Relaxed structures from a DFT study of SiCH3 adsorbed on Al-terminated θ-CuAl2(001)

They can include metastable forms and reference structures, such as a clean host or a free molecule. Learned potentials proposed many of the starting structures, and made any amorphous part.

A slab (Al64CCu24H3Si), relaxed in rev-vdW-DF2 with the first 48 atoms held:
93
Lattice="12.0884 0 0 0 12.0884 0 0 0 25" pbc="T T F"
Al 3.979 0.957 6
Al 10.023 0.957 6
Al 0.957 2.065 6
Al 7.001 2.065 6
Al 5.088 3.979 6
Al 11.132 3.979 6
Al 2.065 5.088 6
Al 8.11 5.088 6
Al 3.979 7.001 6
Al 10.023 7.001 6
Al 0.957 8.11 6
Al 7.001 8.11 6
Al 5.088 10.023 6
Al 11.132 10.023 6
Al 2.065 11.132 6
Al 8.11 11.132 6
Cu 0 0 7.218
Cu 6.044 0 7.218
Cu 3.022 3.022 7.218
Cu 9.066 3.022 7.218
Cu 0 6.044 7.218
Cu 6.044 6.044 7.218
Cu 3.022 9.066 7.218
Cu 9.066 9.066 7.218
Al 2.065 0.957 8.435
Al 8.11 0.957 8.435
Al 5.088 2.065 8.435
Al 11.132 2.065 8.435
Al 0.957 3.979 8.435
Al 7.001 3.979 8.435
Al 3.979 5.088 8.435
Al 10.023 5.088 8.435
Al 2.065 7.001 8.435
Al 8.11 7.001 8.435
Al 5.088 8.11 8.435
Al 11.132 8.11 8.435
Al 0.957 10.023 8.435
Al 7.001 10.023 8.435
Al 3.979 11.132 8.435
Al 10.023 11.132 8.435
Cu 0 0 9.653
Cu 6.044 0 9.653
Cu 3.022 3.022 9.653
Cu 9.066 3.022 9.653
Cu 0 6.044 9.653
Cu 6.044 6.044 9.653
Cu 3.022 9.066 9.653
Cu 9.066 9.066 9.653
Al 3.95 0.917 10.815
Al 10.021 0.932 10.806
Al 0.933 2.072 10.8
Al 5.111 3.955 10.809
Al 11.137 3.966 10.812
Al 2.075 5.092 10.83
Al 8.149 5.116 10.815
Al 3.974 6.992 10.83
Al 10.059 7.032 10.831
Al 6.994 8.133 10.8
Al 5.1 10.017 10.812
Al 2.033 11.095 10.832
Al 8.134 11.134 10.806
Al 7.009 2.057 10.853
Al 0.926 8.14 10.865
Al 11.128 10.027 10.951
Cu 6.067 0.006 12.135
Cu 3.014 3.006 12.12
Cu 9.06 2.999 12.135
Cu 0.016 6.036 12.131
Cu 6.061 6.052 12.12
Cu 3.03 9.05 12.131
Cu 9.081 9.077 12.108
Cu 12.077 12.073 12.109
Al 8.292 0.774 13.064
Al 2.077 0.939 13.096
Al 11.12 2.028 13.143
Al 5.113 2.102 13.099
Al 0.895 3.893 13.092
Al 6.964 3.953 13.099
Al 3.976 5.09 13.108
Al 9.993 5.085 13.101
Al 2.125 6.941 13.103
Al 8.128 6.989 13.096
Al 5.173 8.171 13.092
Al 7.038 10.035 13.143
Al 3.982 11.162 13.101
Al 10.891 7.806 13.368
Al 1.263 10.267 13.373
Al 10.148 11.005 13.501
Si 11.588 9.567 14.93
C 11.81 9.329 16.805
H 0.494 8.574 17.01
H 10.866 8.996 17.26
H 0.022 10.275 17.276

A slab (Al64CCu24H3Si), relaxed in rev-vdW-DF2 with the first 48 atoms held:
93
Lattice="12.0884 0 0 0 12.0884 0 0 0 25" pbc="T T F"
Al 3.979 0.957 6
Al 10.023 0.957 6
Al 0.957 2.065 6
Al 7.001 2.065 6
Al 5.088 3.979 6
Al 11.132 3.979 6
Al 2.065 5.088 6
Al 8.11 5.088 6
Al 3.979 7.001 6
Al 10.023 7.001 6
Al 0.957 8.11 6
Al 7.001 8.11 6
Al 5.088 10.023 6
Al 11.132 10.023 6
Al 2.065 11.132 6
Al 8.11 11.132 6
Cu 0 0 7.218
Cu 6.044 0 7.218
Cu 3.022 3.022 7.218
Cu 9.066 3.022 7.218
Cu 0 6.044 7.218
Cu 6.044 6.044 7.218
Cu 3.022 9.066 7.218
Cu 9.066 9.066 7.218
Al 2.065 0.957 8.435
Al 8.11 0.957 8.435
Al 5.088 2.065 8.435
Al 11.132 2.065 8.435
Al 0.957 3.979 8.435
Al 7.001 3.979 8.435
Al 3.979 5.088 8.435
Al 10.023 5.088 8.435
Al 2.065 7.001 8.435
Al 8.11 7.001 8.435
Al 5.088 8.11 8.435
Al 11.132 8.11 8.435
Al 0.957 10.023 8.435
Al 7.001 10.023 8.435
Al 3.979 11.132 8.435
Al 10.023 11.132 8.435
Cu 0 0 9.653
Cu 6.044 0 9.653
Cu 3.022 3.022 9.653
Cu 9.066 3.022 9.653
Cu 0 6.044 9.653
Cu 6.044 6.044 9.653
Cu 3.022 9.066 9.653
Cu 9.066 9.066 9.653
Al 10.04 0.975 10.85
Al 6.991 2.071 10.788
Al 11.141 3.973 10.787
Al 8.093 5.069 10.85
Al 3.973 6.992 10.788
Al 10.009 6.975 10.816
Al 0.975 8.093 10.85
Al 6.975 8.124 10.817
Al 5.069 10.04 10.85
Al 11.158 10.009 10.816
Al 2.071 11.141 10.787
Al 8.124 11.158 10.816
Al 3.958 0.965 10.856
Al 0.964 2.086 10.857
Al 5.08 3.959 10.857
Al 2.085 5.081 10.857
Cu 3.022 3.023 11.969
Cu 9.066 3.022 12.145
Cu 3.022 9.067 12.145
Cu 9.066 9.066 12.127
Cu 5.993 0.03 12.168
Cu 0.031 0.051 12.168
Cu 0.051 6.015 12.167
Cu 6.016 5.994 12.167
Al 8.111 0.929 13.115
Al 11.248 2.254 13.067
Al 6.884 3.789 13.067
Al 10.024 5.113 13.117
Al 2.253 6.886 13.068
Al 8.142 6.954 13.098
Al 5.114 8.109 13.117
Al 11.177 8.14 13.099
Al 0.93 10.022 13.115
Al 6.954 9.992 13.098
Al 3.788 11.249 13.067
Al 9.994 11.177 13.099
Al 2.026 1.157 13.402
Al 4.889 2.025 13.401
Al 1.151 4.022 13.401
Al 4.023 4.895 13.399
Si 3.022 3.035 14.885
C 3.021 3.058 16.798
H 2.28 2.345 17.19
H 4.014 2.781 17.184
H 2.769 4.064 17.164

A slab (Al64CCu24H3Si), relaxed in rev-vdW-DF2 with the first 48 atoms held:
93
Lattice="12.0884 0 0 0 12.0884 0 0 0 25" pbc="T T F"
Al 3.979 0.957 6
Al 10.023 0.957 6
Al 0.957 2.065 6
Al 7.001 2.065 6
Al 5.088 3.979 6
Al 11.132 3.979 6
Al 2.065 5.088 6
Al 8.11 5.088 6
Al 3.979 7.001 6
Al 10.023 7.001 6
Al 0.957 8.11 6
Al 7.001 8.11 6
Al 5.088 10.023 6
Al 11.132 10.023 6
Al 2.065 11.132 6
Al 8.11 11.132 6
Cu 0 0 7.218
Cu 6.044 0 7.218
Cu 3.022 3.022 7.218
Cu 9.066 3.022 7.218
Cu 0 6.044 7.218
Cu 6.044 6.044 7.218
Cu 3.022 9.066 7.218
Cu 9.066 9.066 7.218
Al 2.065 0.957 8.435
Al 8.11 0.957 8.435
Al 5.088 2.065 8.435
Al 11.132 2.065 8.435
Al 0.957 3.979 8.435
Al 7.001 3.979 8.435
Al 3.979 5.088 8.435
Al 10.023 5.088 8.435
Al 2.065 7.001 8.435
Al 8.11 7.001 8.435
Al 5.088 8.11 8.435
Al 11.132 8.11 8.435
Al 0.957 10.023 8.435
Al 7.001 10.023 8.435
Al 3.979 11.132 8.435
Al 10.023 11.132 8.435
Cu 0 0 9.653
Cu 6.044 0 9.653
Cu 3.022 3.022 9.653
Cu 9.066 3.022 9.653
Cu 0 6.044 9.653
Cu 6.044 6.044 9.653
Cu 3.022 9.066 9.653
Cu 9.066 9.066 9.653
Al 3.94 0.928 10.815
Al 10.014 0.952 10.83
Al 0.951 2.078 10.812
Al 6.978 2.089 10.809
Al 11.155 3.972 10.8
Al 2.067 5.112 10.806
Al 8.139 5.127 10.815
Al 3.954 6.999 10.807
Al 10.055 7.038 10.832
Al 6.988 8.115 10.812
Al 5.094 9.999 10.8
Al 2.029 11.1 10.832
Al 8.114 11.141 10.83
Al 5.079 3.987 10.853
Al 11.163 9.992 10.866
Al 0.96 8.106 10.95
Cu 12.072 0.008 12.131
Cu 3.028 3.045 12.135
Cu 9.074 3.038 12.12
Cu 6.022 6.038 12.135
Cu 0.011 6.059 12.108
Cu 3.007 9.055 12.108
Cu 9.059 9.082 12.131
Cu 6.028 12.081 12.12
Al 2.096 0.959 13.101
Al 8.113 0.953 13.107
Al 5.124 2.091 13.099
Al 11.194 2.151 13.093
Al 6.975 3.942 13.099
Al 0.969 4.016 13.143
Al 10.012 5.105 13.096
Al 3.797 5.269 13.064
Al 8.107 6.97 13.101
Al 5.051 8.098 13.143
Al 6.915 9.961 13.093
Al 3.961 11.143 13.096
Al 9.964 11.191 13.103
Al 10.826 7.866 13.373
Al 1.198 10.327 13.37
Al 1.94 7.125 13.499
Si 0.503 8.562 14.93
C 0.284 8.786 16.807
H 11.622 9.56 17.021
H 12.043 7.843 17.266
H 1.237 9.085 17.266
